Relaxed structures from a DFT study of P on Ru's site at the top of the slip by 1/3[1-100] on (0001) in Ru (P63/mmc)

They can include metastable forms and reference structures, such as a clean host or a free molecule. Learned potentials proposed many of the starting structures, and made any amorphous part.

A guest at one site (PRu119), relaxed in r2SCAN with the slip held:
120
Lattice="8.1128 -4.6839 0 0 9.3679 0 0 0.8743 21.4274" pbc="T T T"
Ru 5.407 -1.561 0.996
Ru 1.353 0.778 0.999
Ru 4.055 0.778 0.999
Ru 6.763 0.78 1
Ru -0.001 3.122 1.005
Ru 2.704 3.123 0.992
Ru 5.409 3.122 1.005
Ru 1.352 5.466 0.999
Ru 4.057 5.466 0.999
Ru 6.759 5.464 1
Ru 0.001 7.807 0.996
Ru 2.704 7.81 1.007
Ru 6.759 -0.787 3.145
Ru 0.005 1.557 3.139
Ru 5.404 1.557 3.139
Ru 1.348 3.905 3.13
Ru 4.06 3.905 3.13
Ru 6.762 3.897 3.145
Ru 0.005 6.249 3.143
Ru 5.404 6.249 3.143
Ru 2.704 6.25 3.149
Ru 4.049 -0.778 3.151
Ru 2.704 1.561 3.154
Ru 1.359 8.59 3.151
Ru 6.772 0.771 5.247
Ru 2.704 3.132 5.225
Ru 6.749 5.455 5.247
Ru 5.399 -1.554 5.262
Ru 1.369 0.791 5.302
Ru 4.04 0.791 5.302
Ru 0.002 3.119 5.257
Ru 5.407 3.119 5.257
Ru 1.354 5.456 5.263
Ru 4.055 5.456 5.263
Ru 0.01 7.814 5.262
Ru 2.704 7.807 5.291
Ru 8 -3.124 7.345
Ru 5.521 1.56 7.345
P 2.704 1.686 7.319
Ru 4.053 -0.778 7.431
Ru 6.764 -0.8 7.356
Ru 1.342 3.87 7.396
Ru 4.066 3.87 7.396
Ru 6.758 3.884 7.356
Ru 2.704 6.214 7.367
Ru 0.004 6.25 7.351
Ru 5.405 6.25 7.351
Ru 1.356 8.59 7.431
Ru 1.387 1.643 9.514
Ru 4.021 1.643 9.514
Ru 6.732 -3.025 9.673
Ru 2.704 -0.728 9.697
Ru 5.431 -0.689 9.685
Ru 8.105 -0.67 9.671
Ru 6.789 1.659 9.673
Ru 2.704 4.022 9.68
Ru 5.417 4.014 9.671
Ru 8.09 3.995 9.685
Ru 1.337 6.341 9.674
Ru 4.071 6.341 9.674
Ru 0.021 2.424 11.73
Ru 2.704 2.426 11.731
Ru 5.387 2.424 11.73
Ru 5.412 -2.247 11.778
Ru 1.358 0.105 11.765
Ru 4.051 0.105 11.765
Ru 6.76 0.098 11.778
Ru 8.109 2.437 11.778
Ru 1.35 4.778 11.776
Ru 4.058 4.778 11.776
Ru 6.762 4.782 11.778
Ru 2.704 7.118 11.773
Ru 6.766 -3.025 13.885
Ru 2.704 -0.686 13.893
Ru 5.405 -0.683 13.884
Ru 1.359 1.658 13.881
Ru 4.049 1.658 13.881
Ru 6.755 1.659 13.885
Ru 0 3.992 13.882
Ru 2.704 3.987 13.882
Ru 5.408 3.992 13.882
Ru 1.351 6.338 13.889
Ru 4.057 6.338 13.889
Ru 0.004 8.685 13.884
Ru 5.41 -2.248 16.033
Ru 1.351 0.094 16.031
Ru 4.057 0.094 16.031
Ru 6.761 0.093 16.027
Ru 0.001 2.436 16.028
Ru 2.704 2.436 16.032
Ru 5.408 2.436 16.028
Ru 8.111 2.436 16.033
Ru 1.351 4.778 16.029
Ru 4.058 4.778 16.029
Ru 6.76 4.777 16.027
Ru 2.704 7.119 16.033
Ru 6.762 -3.029 18.168
Ru 2.704 -0.684 18.169
Ru 5.407 -0.686 18.165
Ru 1.353 1.655 18.162
Ru 4.056 1.655 18.162
Ru 6.759 1.655 18.168
Ru 0 3.996 18.166
Ru 2.704 3.996 18.158
Ru 5.409 3.996 18.166
Ru 1.351 6.338 18.166
Ru 4.058 6.338 18.166
Ru 0.001 8.682 18.165
Ru 5.41 -2.247 20.292
Ru 1.353 0.093 20.294
Ru 4.056 0.093 20.294
Ru 6.762 0.092 20.291
Ru 0.003 2.436 20.289
Ru 2.704 2.438 20.305
Ru 5.406 2.436 20.289
Ru 8.112 2.436 20.292
Ru 1.352 4.776 20.289
Ru 4.056 4.776 20.289
Ru 6.759 4.776 20.291
Ru 2.704 7.121 20.287

A guest at one site (PRu119), relaxed in r2SCAN with the slip held:
120
Lattice="8.1128 -4.6839 0 0 9.3679 0 0 0.8743 21.4274" pbc="T T T"
Ru 5.408 -1.56 0.999
Ru 8.111 -1.559 0.996
Ru 1.352 0.778 1.02
Ru 4.057 0.781 0.994
Ru 6.759 0.779 0.994
Ru 2.706 3.125 0.996
Ru 5.409 3.124 0.999
Ru 1.352 5.463 0.995
Ru 4.058 5.463 0.994
Ru 6.76 5.465 0.994
Ru -0.001 7.806 0.996
Ru 2.705 7.806 0.996
Ru 4.061 -0.784 3.136
Ru 6.761 -0.778 3.141
Ru 0.012 1.552 3.128
Ru 2.692 1.552 3.128
Ru 5.408 1.561 3.14
Ru 1.352 3.91 3.135
Ru 4.056 3.906 3.141
Ru 6.756 3.9 3.136
Ru 0 6.24 3.135
Ru 2.704 6.24 3.135
Ru 5.409 6.244 3.14
Ru 1.352 8.611 3.146
Ru 5.413 -1.562 5.255
P 1.352 0.819 5.342
Ru 4.048 0.761 5.259
Ru 6.764 0.78 5.258
Ru 0.014 3.131 5.263
Ru 2.69 3.131 5.263
Ru 5.404 3.121 5.255
Ru 8.092 3.115 5.252
Ru 6.77 5.445 5.259
Ru 1.352 5.468 5.255
Ru 4.053 5.464 5.258
Ru 2.725 7.799 5.252
Ru 1.352 8.632 7.304
Ru 8.087 -3.128 7.391
Ru 4.062 -0.8 7.366
Ru 6.76 -0.775 7.356
Ru 2.731 1.556 7.391
Ru 5.401 1.55 7.354
Ru 1.352 3.914 7.372
Ru 4.057 3.909 7.356
Ru 6.755 3.884 7.366
Ru 0.013 6.248 7.363
Ru 2.691 6.248 7.363
Ru 5.417 6.234 7.354
Ru 6.767 -3.026 9.648
Ru 4.05 1.658 9.648
Ru 2.702 -0.686 9.658
Ru 5.411 -0.683 9.664
Ru 1.352 1.638 9.652
Ru 6.759 1.655 9.667
Ru 0 3.999 9.67
Ru 2.704 3.999 9.67
Ru 5.406 4.001 9.664
Ru 1.352 6.338 9.666
Ru 4.058 6.339 9.667
Ru 0.002 8.681 9.658
Ru 5.407 -2.248 11.77
Ru 1.352 0.094 11.764
Ru 4.053 0.096 11.76
Ru 6.761 0.092 11.767
Ru 0.002 2.435 11.77
Ru 2.702 2.435 11.77
Ru 5.41 2.436 11.77
Ru 8.112 2.436 11.767
Ru 1.352 4.778 11.767
Ru 4.056 4.776 11.767
Ru 6.764 4.78 11.76
Ru 2.706 7.12 11.767
Ru 6.762 -3.03 13.883
Ru 2.704 -0.686 13.887
Ru 5.407 -0.685 13.886
Ru 1.352 1.65 13.888
Ru 4.055 1.654 13.883
Ru 6.76 1.654 13.886
Ru 0.001 3.998 13.887
Ru 2.704 3.998 13.887
Ru 5.41 3.999 13.886
Ru 1.352 6.339 13.888
Ru 4.057 6.338 13.886
Ru 0 8.682 13.887
Ru 5.409 -2.249 16.033
Ru 1.352 0.093 16.031
Ru 4.056 0.094 16.034
Ru 6.76 0.094 16.031
Ru 0 2.435 16.03
Ru 2.704 2.435 16.03
Ru 5.408 2.435 16.033
Ru 8.111 2.436 16.035
Ru 1.352 4.778 16.034
Ru 4.057 4.778 16.031
Ru 6.761 4.778 16.034
Ru 2.706 7.12 16.035
Ru 6.764 -3.031 18.164
Ru 2.704 -0.685 18.165
Ru 5.407 -0.686 18.167
Ru 1.352 1.655 18.173
Ru 4.053 1.653 18.164
Ru 6.76 1.655 18.169
Ru 0 3.996 18.162
Ru 2.704 3.996 18.162
Ru 5.41 3.998 18.167
Ru 1.352 6.337 18.167
Ru 4.058 6.339 18.169
Ru 0 8.683 18.165
Ru 5.409 -2.249 20.288
Ru 1.352 0.096 20.295
Ru 4.053 0.094 20.298
Ru 6.761 0.094 20.286
Ru 0.003 2.436 20.293
Ru 2.701 2.436 20.293
Ru 5.408 2.435 20.288
Ru 8.112 2.436 20.288
Ru 1.352 4.774 20.297
Ru 4.056 4.778 20.286
Ru 6.764 4.778 20.298
Ru 2.705 7.12 20.288

A guest at one site (PRu119), relaxed in r2SCAN with the slip held:
120
Lattice="8.1128 -4.6839 0 0 9.3679 0 0 0.8743 21.4274" pbc="T T T"
Ru 5.41 -1.563 0.994
Ru 8.107 -1.558 0.994
Ru 1.359 0.786 1.001
Ru 4.049 0.786 1.001
Ru 6.761 0.78 0.992
Ru 2.704 3.112 1.009
Ru 5.414 3.126 0.994
Ru 8.111 3.121 0.994
Ru 1.352 5.467 0.992
Ru 4.057 5.467 0.992
Ru 6.761 5.464 0.992
Ru 2.704 7.799 0.989
Ru 8.098 -3.103 3.139
Ru 4.049 -0.798 3.138
Ru 6.758 -0.777 3.141
P 2.704 1.539 3.095
Ru 5.423 1.581 3.139
Ru 1.331 3.91 3.139
Ru 4.078 3.91 3.139
Ru 6.763 3.907 3.141
Ru 0.001 6.244 3.141
Ru 2.704 6.244 3.138
Ru 5.407 6.244 3.141
Ru 1.36 8.569 3.138
Ru 1.369 0.789 5.25
Ru 4.04 0.789 5.25
Ru 2.704 3.102 5.247
Ru 5.41 -1.563 5.26
Ru 8.11 -1.556 5.262
Ru 6.76 0.777 5.26
Ru 5.412 3.127 5.262
Ru 8.111 3.121 5.26
Ru 1.356 5.47 5.261
Ru 4.052 5.47 5.261
Ru 6.761 5.461 5.26
Ru 2.704 7.803 5.261
Ru 2.704 1.564 7.336
Ru 8.104 -3.127 7.362
Ru 4.069 -0.772 7.363
Ru 6.754 -0.787 7.357
Ru 5.417 1.556 7.362
Ru 8.112 1.556 7.36
Ru 1.367 3.906 7.365
Ru 4.041 3.906 7.365
Ru 6.768 3.897 7.357
Ru 5.41 6.24 7.36
Ru 2.704 6.254 7.362
Ru 1.34 8.596 7.363
Ru 6.754 -3.025 9.666
Ru 2.704 -0.697 9.661
Ru 5.411 -0.68 9.667
Ru 1.361 1.655 9.664
Ru 4.047 1.655 9.664
Ru 6.767 1.658 9.666
Ru 0.003 3.992 9.663
Ru 2.704 3.993 9.664
Ru 5.405 3.992 9.663
Ru 8.11 4.004 9.667
Ru 1.344 6.342 9.665
Ru 4.064 6.342 9.665
Ru 5.409 -2.247 11.771
Ru 1.354 0.093 11.769
Ru 4.054 0.093 11.769
Ru 6.763 0.094 11.77
Ru 0.003 2.435 11.767
Ru 2.704 2.436 11.768
Ru 5.406 2.435 11.767
Ru 1.351 4.778 11.768
Ru 4.057 4.778 11.768
Ru 6.758 4.778 11.77
Ru 0 7.121 11.771
Ru 2.704 7.119 11.77
Ru 6.762 -3.029 13.888
Ru 2.704 -0.686 13.889
Ru 5.408 -0.687 13.888
Ru 1.353 1.655 13.888
Ru 4.055 1.655 13.888
Ru 6.759 1.655 13.888
Ru 0.002 3.996 13.887
Ru 2.704 3.998 13.885
Ru 5.407 3.996 13.887
Ru 1.351 6.339 13.89
Ru 4.057 6.339 13.89
Ru 0 8.681 13.888
Ru 5.409 -2.248 16.036
Ru 1.352 0.094 16.033
Ru 4.057 0.094 16.033
Ru 6.763 0.092 16.036
Ru 0.002 2.437 16.033
Ru 2.704 2.435 16.044
Ru 5.407 2.437 16.033
Ru 1.352 4.777 16.032
Ru 4.056 4.777 16.032
Ru 6.759 4.776 16.036
Ru 0 7.12 16.036
Ru 2.704 7.122 16.035
Ru 6.761 -3.029 18.166
Ru 2.704 -0.684 18.171
Ru 5.408 -0.687 18.168
Ru 1.354 1.655 18.168
Ru 4.055 1.655 18.168
Ru 6.76 1.655 18.166
Ru 0.004 3.996 18.172
Ru 2.704 3.996 18.167
Ru 5.405 3.996 18.172
Ru 1.352 6.338 18.167
Ru 4.056 6.338 18.167
Ru 0 8.681 18.168
Ru 5.409 -2.248 20.286
Ru 1.354 0.095 20.292
Ru 4.054 0.095 20.292
Ru 6.762 0.092 20.293
Ru 0.001 2.436 20.29
Ru 2.704 2.438 20.311
Ru 5.408 2.436 20.29
Ru 1.353 4.776 20.291
Ru 4.056 4.776 20.291
Ru 6.759 4.776 20.293
Ru 0 7.12 20.286
Ru 2.704 7.12 20.291

A guest at one site (PRu119), relaxed in r2SCAN with the slip held:
120
Lattice="8.1128 -4.6839 0 0 9.3679 0 0 0.8743 21.4274" pbc="T T T"
Ru 5.41 -1.564 0.995
P 1.352 0.785 0.98
Ru 4.074 0.763 0.995
Ru 6.761 0.78 0.994
Ru 0.008 3.144 0.995
Ru 2.696 3.144 0.995
Ru 5.407 3.12 0.995
Ru 8.092 3.118 0.995
Ru 6.743 5.447 0.995
Ru 1.352 5.467 0.994
Ru 4.056 5.464 0.994
Ru 2.725 7.802 0.995
Ru 4.058 -0.78 3.144
Ru 6.758 -0.781 3.14
Ru 0.012 1.554 3.132
Ru 2.692 1.554 3.132
Ru 5.411 1.562 3.142
Ru 8.112 1.561 3.142
Ru 1.352 3.909 3.142
Ru 4.059 3.903 3.14
Ru 6.759 3.904 3.144
Ru 2.705 6.245 3.142
Ru 5.406 6.246 3.142
Ru 1.352 8.595 3.138
Ru 1.352 0.78 5.249
Ru 5.406 -1.56 5.254
Ru 4.051 0.782 5.258
Ru 6.76 0.778 5.26
Ru 0.001 3.123 5.253
Ru 2.703 3.123 5.253
Ru 5.411 3.124 5.254
Ru 8.112 3.122 5.26
Ru 1.352 5.467 5.251
Ru 4.057 5.462 5.26
Ru 6.766 5.465 5.258
Ru 2.705 7.806 5.26
Ru 1.352 3.901 7.345
Ru 8.112 -3.113 7.363
Ru 4.049 -0.776 7.357
Ru 6.76 -0.784 7.36
Ru 2.705 1.571 7.363
Ru 5.411 1.557 7.36
Ru 8.112 1.557 7.362
Ru 4.057 3.9 7.36
Ru 6.768 3.908 7.357
Ru 2.705 6.241 7.362
Ru 5.406 6.241 7.36
Ru 1.352 8.584 7.364
Ru 6.759 -3.03 9.664
Ru 2.704 -0.686 9.669
Ru 5.411 -0.687 9.662
Ru 1.352 1.643 9.665
Ru 4.058 1.654 9.664
Ru 6.761 1.659 9.669
Ru 0 3.997 9.661
Ru 2.704 3.997 9.661
Ru 5.406 3.996 9.662
Ru 1.352 6.344 9.666
Ru 4.056 6.343 9.669
Ru 0.001 8.682 9.669
Ru 5.41 -2.248 11.77
Ru 1.352 0.093 11.772
Ru 4.057 0.094 11.77
Ru 6.763 0.093 11.768
Ru 0.002 2.436 11.765
Ru 2.703 2.436 11.765
Ru 5.407 2.436 11.77
Ru 1.352 4.778 11.767
Ru 4.054 4.777 11.768
Ru 6.76 4.778 11.77
Ru -0.001 7.12 11.772
Ru 2.705 7.12 11.772
Ru 6.763 -3.03 13.887
Ru 2.705 -0.686 13.888
Ru 5.407 -0.685 13.888
Ru 1.352 1.656 13.901
Ru 4.054 1.654 13.887
Ru 6.76 1.655 13.89
Ru 0.002 3.996 13.885
Ru 2.702 3.996 13.885
Ru 5.41 3.998 13.888
Ru 8.112 3.998 13.888
Ru 1.352 6.337 13.889
Ru 4.057 6.339 13.89
Ru 5.409 -2.249 16.033
Ru 1.352 0.093 16.034
Ru 4.054 0.095 16.042
Ru 6.761 0.094 16.033
Ru 0.001 2.436 16.035
Ru 2.703 2.436 16.035
Ru 5.408 2.435 16.033
Ru 1.352 4.778 16.04
Ru 4.056 4.778 16.033
Ru 6.763 4.779 16.042
Ru -0.001 7.119 16.035
Ru 2.705 7.119 16.035
Ru 6.763 -3.03 18.165
Ru 2.705 -0.685 18.167
Ru 5.408 -0.687 18.169
Ru 1.352 1.654 18.184
Ru 4.054 1.654 18.165
Ru 6.76 1.654 18.165
Ru 0.002 3.997 18.164
Ru 2.702 3.997 18.164
Ru 5.409 3.997 18.169
Ru 8.112 3.999 18.167
Ru 1.352 6.339 18.169
Ru 4.057 6.338 18.165
Ru 5.408 -2.247 20.287
Ru 1.352 0.104 20.296
Ru 4.06 0.092 20.29
Ru 6.759 0.093 20.287
Ru 0.009 2.43 20.295
Ru 2.696 2.43 20.295
Ru 5.409 2.437 20.287
Ru 1.352 4.783 20.286
Ru 4.059 4.777 20.287
Ru 6.757 4.776 20.29
Ru 0.002 7.118 20.286
Ru 2.703 7.118 20.286

A guest at one site (PRu119), relaxed in r2SCAN with the slip held:
120
Lattice="8.1128 -4.6839 0 0 9.3679 0 0 0.8743 21.4274" pbc="T T T"
Ru 5.407 -1.559 0.99
Ru 1.352 0.78 0.972
Ru 4.056 0.781 0.996
Ru 6.76 0.78 0.995
Ru 0 3.123 0.993
Ru 2.704 3.123 0.993
Ru 5.41 3.125 0.99
Ru 1.352 5.463 0.99
Ru 4.057 5.464 0.995
Ru 6.762 5.465 0.996
Ru -0.001 7.806 0.995
Ru 2.705 7.806 0.995
Ru 4.052 -0.78 3.133
Ru 6.761 -0.779 3.139
Ru 0.003 1.561 3.136
Ru 2.702 1.561 3.136
Ru 5.409 1.56 3.141
Ru 8.111 1.561 3.139
Ru 1.352 3.901 3.132
Ru 4.056 3.905 3.139
Ru 6.765 3.904 3.133
Ru 2.706 6.245 3.139
Ru 5.409 6.244 3.141
Ru 1.352 8.589 3.138
Ru 5.407 -1.56 5.256
Ru 8.111 -1.561 5.257
Ru 1.352 0.784 5.252
Ru 4.052 0.778 5.26
Ru 6.76 0.783 5.255
Ru 2.706 3.123 5.257
Ru 5.41 3.124 5.256
Ru 1.352 5.462 5.256
Ru 4.057 5.467 5.255
Ru 6.765 5.462 5.26
Ru 0.003 7.806 5.261
Ru 2.701 7.806 5.261
Ru 8.104 -3.118 7.366
Ru 4.055 -0.786 7.361
Ru 6.761 -0.777 7.359
Ru 2.713 1.566 7.366
Ru 5.401 1.56 7.361
Ru 1.352 3.901 7.355
Ru 4.056 3.907 7.359
Ru 6.762 3.898 7.361
Ru 0.006 6.241 7.361
Ru 2.698 6.241 7.361
Ru 5.416 6.244 7.361
Ru 1.352 8.596 7.369
Ru 6.76 -3.031 9.667
Ru 2.705 -0.685 9.667
Ru 5.406 -0.683 9.668
Ru 1.352 1.645 9.675
Ru 4.057 1.653 9.667
Ru 6.761 1.657 9.669
Ru 0.003 3.995 9.661
Ru 2.701 3.995 9.661
Ru 5.411 4.001 9.668
Ru 8.112 3.999 9.667
Ru 1.352 6.342 9.669
Ru 4.056 6.341 9.669
Ru 5.41 -2.248 11.77
Ru 1.352 0.092 11.776
Ru 4.055 0.095 11.777
Ru 6.763 0.092 11.768
Ru 0.004 2.434 11.771
Ru 2.7 2.434 11.771
Ru 5.407 2.436 11.77
Ru 1.352 4.779 11.772
Ru 4.055 4.776 11.768
Ru 6.762 4.779 11.777
Ru 0 7.12 11.772
Ru 2.705 7.12 11.772
Ru 6.762 -3.029 13.887
Ru 2.706 -0.685 13.89
Ru 5.409 -0.686 13.892
Ru 1.352 1.652 13.911
Ru 4.055 1.655 13.887
Ru 6.76 1.653 13.885
Ru 0.002 3.997 13.886
Ru 2.702 3.997 13.886
Ru 5.408 3.998 13.892
Ru 8.111 3.999 13.89
Ru 1.352 6.337 13.893
Ru 4.057 6.337 13.885
Ru 5.409 -2.249 16.031
Ru 1.352 0.104 16.04
Ru 4.061 0.092 16.031
Ru 6.76 0.094 16.034
Ru 0.008 2.43 16.036
Ru 2.696 2.43 16.036
Ru 5.408 2.435 16.031
Ru 1.352 4.786 16.029
Ru 4.058 4.778 16.034
Ru 6.756 4.775 16.031
Ru 0 7.118 16.032
Ru 2.705 7.118 16.032
P 1.352 1.662 18.147
Ru 6.75 -3.046 18.166
Ru 2.724 -0.689 18.167
Ru 5.411 -0.69 18.166
Ru 4.067 1.638 18.166
Ru 6.762 1.655 18.165
Ru 0.01 4.014 18.164
Ru 2.694 4.014 18.164
Ru 5.406 3.994 18.166
Ru 8.093 3.995 18.167
Ru 1.352 6.344 18.166
Ru 4.055 6.339 18.165
Ru 5.407 -2.248 20.291
Ru 1.352 0.108 20.284
Ru 4.061 0.092 20.292
Ru 6.759 0.094 20.289
Ru 0.012 2.428 20.285
Ru 2.692 2.428 20.285
Ru 5.41 2.436 20.291
Ru 1.352 4.784 20.291
Ru 4.058 4.778 20.289
Ru 6.756 4.776 20.292
Ru 0 7.117 20.291
Ru 2.704 7.117 20.291
